Relaxed structures from a DFT study of these cases:
- Sb in place of one Nb atom in the top plane of the Nb(110) surface
- Sb in place of one Nb atom 2.2 Å below the Nb(110) surface
- Sb in place of one Nb atom 4.6 Å below the Nb(110) surface

They can include metastable forms, forms that only their symmetry keeps from distorting, and reference structures, such as a clean host or a free molecule. Many lattices were held, and may come from another functional. Learned potentials proposed many of the starting structures, and made any amorphous part.

A slab (47 Nb and 1 Sb atoms), relaxed in rev-vdW-DF2 with the first 16 atoms held:
48
Lattice="8.0564 0 0 -2.6855 7.5957 0 0 0 25.1" pbc="T T F"
Nb 4.028 0 5.5
Nb 6.714 0.949 5.5
Nb 1.343 1.899 5.5
Nb 4.028 2.848 5.5
Nb -1.343 3.798 5.5
Nb 1.343 4.747 5.5
Nb 4.028 5.697 5.5
Nb -1.343 6.646 5.5
Nb 0 0 7.826
Nb 2.686 0.949 7.826
Nb 5.371 1.899 7.826
Nb 0 2.848 7.826
Nb 2.686 3.798 7.826
Nb 5.371 4.747 7.826
Nb 0 5.697 7.826
Nb 2.686 6.646 7.826
Nb 4.029 -0.001 10.146
Nb 4.031 2.846 10.15
Nb -1.342 3.797 10.146
Nb 6.716 0.947 10.156
Nb 1.341 1.895 10.16
Nb 1.341 4.748 10.15
Nb 4.031 5.699 10.16
Nb -1.344 6.647 10.155
Nb 5.358 1.906 12.447
Nb 0.015 5.684 12.447
Nb 2.675 0.937 12.49
Nb -0.004 2.831 12.49
Nb 2.687 3.795 12.455
Nb 5.377 4.759 12.49
Nb 2.698 6.653 12.49
Nb -2.685 7.593 12.518
Nb 6.722 0.942 14.815
Nb 1.355 1.908 14.827
Nb 4.042 2.837 14.811
Nb -1.34 3.794 14.789
Nb 1.335 4.751 14.812
Nb 4.022 5.68 14.827
Nb -1.345 6.645 14.815
Nb 1.345 7.592 14.789
Nb 2.798 1.009 17.016
Nb 0.028 2.969 17.016
Nb 5.352 4.619 17.015
Nb 2.58 6.579 17.015
Nb 5.463 1.832 17.089
Nb 2.69 3.793 17.087
Nb -0.084 5.754 17.09
Sb -2.681 7.593 17.395

A slab (47 Nb and 1 Sb atoms), relaxed in rev-vdW-DF2 with the first 16 atoms held:
48
Lattice="8.0564 0 0 -2.6855 7.5957 0 0 0 25.1" pbc="T T F"
Nb 4.028 0 5.5
Nb 6.714 0.949 5.5
Nb 1.343 1.899 5.5
Nb 4.028 2.848 5.5
Nb -1.343 3.798 5.5
Nb 1.343 4.747 5.5
Nb 4.028 5.697 5.5
Nb -1.343 6.646 5.5
Nb 0 0 7.826
Nb 2.686 0.949 7.826
Nb 5.371 1.899 7.826
Nb 0 2.848 7.826
Nb 2.686 3.798 7.826
Nb 5.371 4.747 7.826
Nb 0 5.697 7.826
Nb 2.686 6.646 7.826
Nb 4.005 0.017 10.124
Nb -1.319 3.781 10.124
Nb 4.028 5.697 10.149
Nb 6.715 0.945 10.168
Nb 1.343 1.899 10.153
Nb 4.027 2.852 10.168
Nb 1.347 4.747 10.168
Nb -1.347 6.646 10.168
Nb 5.408 4.721 12.416
Nb 2.649 6.671 12.416
Nb 2.674 0.956 12.508
Nb 5.371 1.898 12.472
Nb 0.011 2.84 12.509
Nb 2.699 3.816 12.511
Nb 0 5.696 12.472
Nb 5.358 7.576 12.512
Nb 6.707 0.991 14.847
Nb 1.343 1.898 14.843
Nb 4.035 2.806 14.847
Nb 6.665 3.832 14.823
Nb 1.301 4.739 14.847
Sb 4.028 5.696 14.768
Nb -1.301 6.653 14.847
Nb 1.392 7.56 14.824
Nb 2.682 0.952 17.044
Nb 0.004 2.846 17.044
Nb 5.372 1.899 17.122
Nb 2.705 3.824 17.066
Nb 5.425 4.708 17.125
Nb 0 5.695 17.122
Nb 2.632 6.683 17.125
Nb 5.351 7.566 17.065

A slab (47 Nb and 1 Sb atoms), relaxed in rev-vdW-DF2 with the first 16 atoms held:
48
Lattice="8.0564 0 0 -2.6855 7.5957 0 0 0 25.1" pbc="T T F"
Nb 4.028 0 5.5
Nb 6.714 0.949 5.5
Nb 1.343 1.899 5.5
Nb 4.028 2.848 5.5
Nb -1.343 3.798 5.5
Nb 1.343 4.747 5.5
Nb 4.028 5.697 5.5
Nb -1.343 6.646 5.5
Nb 0 0 7.826
Nb 2.686 0.949 7.826
Nb 5.371 1.899 7.826
Nb 0 2.848 7.826
Nb 2.686 3.798 7.826
Nb 5.371 4.747 7.826
Nb 0 5.697 7.826
Nb 2.686 6.646 7.826
Nb 6.735 0.934 10.105
Nb 4.007 2.863 10.106
Nb 4.03 0.002 10.163
Nb 1.343 1.899 10.155
Nb 6.712 3.796 10.163
Nb 1.343 4.747 10.182
Nb 4.028 5.697 10.155
Nb -1.343 6.647 10.182
Nb 8.001 0.038 12.501
Nb 2.625 0.929 12.499
Sb 5.371 1.898 12.507
Nb 0.061 2.867 12.498
Nb 2.741 3.758 12.501
Nb 5.369 4.81 12.499
Nb 0 5.696 12.498
Nb 2.688 6.582 12.499
Nb 4.036 0.009 14.824
Nb 6.706 3.786 14.824
Nb 1.341 4.748 14.831
Nb -1.34 6.643 14.831
Nb 6.738 0.932 14.908
Nb 1.343 1.898 14.851
Nb 4.005 2.864 14.908
Nb 4.029 5.695 14.851
Nb 2.696 0.945 17.07
Nb 5.372 1.897 17.1
Nb -0.009 2.849 17.07
Nb 2.645 3.826 17.132
Nb 5.377 4.737 17.07
Nb 0.001 5.695 17.106
Nb 2.681 6.653 17.07
Nb -2.643 7.565 17.131
